Relaxed surfaces of Zr2TiN3 (Immm)

Miller indices refer to the conventional cell with roughly a = 3.2 Å, b = 4.5 Å, c = 9.6 Å. A slab's termination, or an adsorbate's site, needn't be the most stable one. Unless it was free, the lattice is the bulk crystal's, which may come from another functional.

A (101) slab (9 N, 3 Ti and 6 Zr atoms), relaxed in r2SCAN:
18
Lattice="4.4937 0 0 -2.2469 5.0089 0 0 0 23.0575" pbc="T T F"
N 0 1.783 7.553
Zr 2.247 1.842 7.623
N 2.247 0.049 8.539
Ti 0 0.071 8.706
Zr 0 3.079 9.395
N 2.247 3.038 9.475
N 0 0.962 10.49
Zr 2.247 1.015 10.578
N 0 4.006 11.529
Ti 2.247 4.006 11.529
Zr 0 1.988 12.48
N 2.247 2.041 12.568
N 2.247 4.973 13.583
Zr 0 4.932 13.662
Ti 2.247 2.931 14.351
N 0 2.954 14.518
Zr 0 1.161 15.434
N 2.247 1.22 15.505

A (101) slab with CO added as an adsorbate (1 C, 18 N, 1 O, 6 Ti and 12 Zr atoms), relaxed in r2SCAN with the first 20 atoms held:
38
Lattice="2.2469 5.0089 0 -6.7406 5.0089 0 0 0 23.0575" pbc="T T F"
N 0 1.783 6.303
N -2.247 6.792 6.303
Zr -2.247 1.842 6.373
Zr -4.494 6.85 6.373
N -4.494 5.058 7.289
N 0 5.058 7.289
Ti 0 0.071 7.456
Ti -2.247 5.08 7.456
Zr 0 3.079 8.145
Zr -2.247 8.088 8.145
N -2.247 3.038 8.225
N -4.494 8.047 8.225
N 0 0.962 9.24
N -2.247 5.97 9.24
Zr -4.494 6.024 9.328
Zr 0 6.024 9.328
N -4.494 4.006 10.279
Ti -2.247 4.006 10.279
N 0 4.006 10.279
Ti -4.494 9.014 10.279
Zr -0.033 2.004 11.229
N -2.244 2.065 11.31
Zr -2.205 7.006 11.254
N -4.486 7.078 11.323
N -2.243 4.986 12.308
N -0.001 0.006 12.4
Zr -4.487 4.981 12.424
Zr -0.005 4.989 12.393
Ti -4.42 7.945 13.097
N 0.036 2.975 13.233
N -2.323 7.987 13.237
Ti -2.338 3.142 13.436
Zr -0.043 1.246 14.212
N 0.04 6.161 14.161
N -4.538 6.302 14.167
Zr -2.211 6.061 14.343
C -2.38 3.978 15.2
O -2.366 4.817 16.126

A (101) slab with CO added as an adsorbate (1 C, 18 N, 1 O, 6 Ti and 12 Zr atoms), relaxed in r2SCAN with the first 20 atoms held:
38
Lattice="2.2469 5.0089 0 -6.7406 5.0089 0 0 0 23.0575" pbc="T T F"
N 0 1.783 6.303
N -2.247 6.792 6.303
Zr -2.247 1.842 6.373
Zr -4.494 6.85 6.373
N -4.494 5.058 7.289
N 0 5.058 7.289
Ti 0 0.071 7.456
Ti -2.247 5.08 7.456
Zr 0 3.079 8.145
Zr -2.247 8.088 8.145
N -2.247 3.038 8.225
N -4.494 8.047 8.225
N 0 0.962 9.24
N -2.247 5.97 9.24
Zr -4.494 6.024 9.328
Zr 0 6.024 9.328
N -4.494 4.006 10.279
Ti -2.247 4.006 10.279
N 0 4.006 10.279
Ti -4.494 9.014 10.279
Zr 0.018 1.981 11.244
Zr -2.261 7.019 11.22
N -2.237 2.058 11.32
N -4.493 7.071 11.339
N -4.476 9.964 12.296
Zr -4.484 4.955 12.385
N -2.252 5.005 12.395
Zr 0 4.958 12.405
Ti -2.119 2.91 13.112
N -0.026 2.978 13.242
Ti -4.67 8.009 13.214
N -2.208 7.981 13.232
N -4.455 6.201 14.181
Zr -2.264 6.243 14.194
N -0.054 6.271 14.193
Zr 0.011 1.03 14.279
C 1.641 4.241 15.454
O 1.047 3.388 16.015

A (101) slab (18 N, 6 Ti and 12 Zr atoms), relaxed in r2SCAN with the first 20 atoms held:
36
Lattice="2.2469 5.0089 0 -6.7406 5.0089 0 0 0 23.0575" pbc="T T F"
N 0 1.783 6.303
N -2.247 6.792 6.303
Zr -2.247 1.842 6.373
Zr -4.494 6.85 6.373
N -4.494 5.058 7.289
N 0 5.058 7.289
Ti 0 0.071 7.456
Ti -2.247 5.08 7.456
Zr 0 3.079 8.145
Zr -2.247 8.088 8.145
N -2.247 3.038 8.225
N -4.494 8.047 8.225
N 0 0.962 9.24
N -2.247 5.97 9.24
Zr -4.494 6.024 9.328
Zr 0 6.024 9.328
N -4.494 4.006 10.279
Ti -2.247 4.006 10.279
N 0 4.006 10.279
Ti -4.494 9.014 10.279
Zr 0.002 1.989 11.224
Zr -2.245 6.996 11.229
N -2.247 2.043 11.317
N -4.493 7.051 11.319
N -2.245 4.972 12.332
N -4.494 9.984 12.339
Zr -4.496 4.929 12.407
Zr 0 4.931 12.406
Ti -2.253 2.927 13.102
Ti -4.484 7.932 13.104
N 0.002 2.95 13.264
N -2.246 7.962 13.272
Zr -0.003 1.16 14.185
Zr -2.248 6.164 14.184
N -4.49 6.227 14.255
N 0.006 6.227 14.254
